Relaxed structures: Im-3m Mo(110) on P63/mmc Mg(0001)

6 cells of Mo(110) on 5 of Mg(0001), with [1-1-1] along [1-100]; the film is strained by +1.8% and −0.2% in the plane and −0.6% along its normal. The learned potential PET-MAD placed the film on the substrate, for up to three pairs of terminations. DFT then relaxed up to 6 Å on each side of the interface, with the rest of the substrate held and the rest of the film rigid, and the same atoms of each slab alone.

The interface (Mg25Mo36), relaxed in r2SCAN+rVV10:
61
Lattice="0 5.4417 0 -7.8544 -2.7208 0 0 0 38.4" pbc="T T F"
Mg -6.283 -1.814 7.34
Mg -4.713 0.907 7.34
Mg -1.571 0.907 7.34
Mg -3.142 3.628 7.34
Mg 0 3.628 7.34
Mg -7.853 -0.908 9.956
Mg -4.711 -0.908 9.956
Mg -6.282 1.813 9.956
Mg -3.14 1.813 9.956
Mg -1.57 4.534 9.956
Mg -6.284 -1.814 12.553
Mg -4.713 0.907 12.553
Mg -1.571 0.907 12.553
Mg -3.142 3.628 12.553
Mg 0 3.628 12.553
Mg -4.739 -0.878 15.128
Mg -0.019 1.798 15.099
Mg -1.626 4.532 15.108
Mg -6.345 1.818 15.183
Mg -3.135 1.85 15.154
Mg -6.25 -1.672 17.747
Mg -1.452 0.705 17.744
Mg -4.641 1.132 17.722
Mg -0.324 3.386 17.732
Mg -3.3 3.747 17.802
Mo -7.546 -1.499 20.226
Mo -2.232 -0.634 20.22
Mo -2.277 2.105 20.167
Mo -4.863 2.951 20.215
Mo -4.884 0.178 20.267
Mo -7.428 1.241 20.284
Mo -6.178 -0.647 22.403
Mo -0.954 0.283 22.395
Mo -3.559 1.173 22.395
Mo -6.186 2.085 22.4
Mo -0.952 2.998 22.395
Mo -3.558 3.887 22.4
Mo -7.494 -1.541 24.601
Mo -2.257 -0.637 24.604
Mo -4.872 0.269 24.6
Mo -7.494 1.178 24.6
Mo -2.256 2.083 24.599
Mo -4.868 2.987 24.604
Mo -6.183 -0.637 26.831
Mo -0.947 0.27 26.831
Mo -3.565 1.177 26.831
Mo -6.183 2.083 26.831
Mo -0.947 2.991 26.831
Mo -3.565 3.897 26.831
Mo -7.49 -1.543 29.045
Mo -2.254 -0.636 29.045
Mo -4.872 0.271 29.045
Mo -7.49 1.177 29.045
Mo -2.254 2.084 29.045
Mo -4.872 2.991 29.045
Mo -6.181 -0.638 31.144
Mo -0.944 0.269 31.144
Mo -3.562 1.176 31.144
Mo -6.181 2.083 31.144
Mo -0.944 2.99 31.144
Mo -3.562 3.897 31.144

The strained slab of Im-3m Mo(110) alone (Mo36), relaxed in r2SCAN+rVV10:
36
Lattice="0 5.4417 0 -7.8544 -2.7208 0 0 0 24" pbc="T T F"
Mo -7.512 -1.544 6.559
Mo -2.275 -0.638 6.559
Mo -4.894 0.27 6.559
Mo -7.512 1.176 6.559
Mo -2.276 2.084 6.559
Mo -4.893 2.99 6.559
Mo -6.203 -0.638 8.666
Mo -0.967 0.269 8.666
Mo -3.585 1.176 8.666
Mo -6.203 2.083 8.666
Mo -0.967 2.99 8.666
Mo -3.585 3.897 8.666
Mo -7.512 -1.545 10.867
Mo -2.276 -0.638 10.867
Mo -4.894 0.269 10.867
Mo -7.512 1.176 10.867
Mo -2.276 2.083 10.867
Mo -4.894 2.99 10.867
Mo -6.203 -0.638 13.099
Mo -0.967 0.269 13.099
Mo -3.585 1.176 13.099
Mo -6.203 2.083 13.099
Mo -0.967 2.99 13.099
Mo -3.585 3.897 13.099
Mo -7.511 -1.544 15.313
Mo -2.274 -0.637 15.313
Mo -4.893 0.27 15.313
Mo -7.511 1.177 15.313
Mo -2.274 2.084 15.313
Mo -4.893 2.991 15.313
Mo -6.201 -0.638 17.413
Mo -0.965 0.269 17.413
Mo -3.583 1.176 17.413
Mo -6.201 2.083 17.413
Mo -0.965 2.99 17.413
Mo -3.583 3.897 17.413
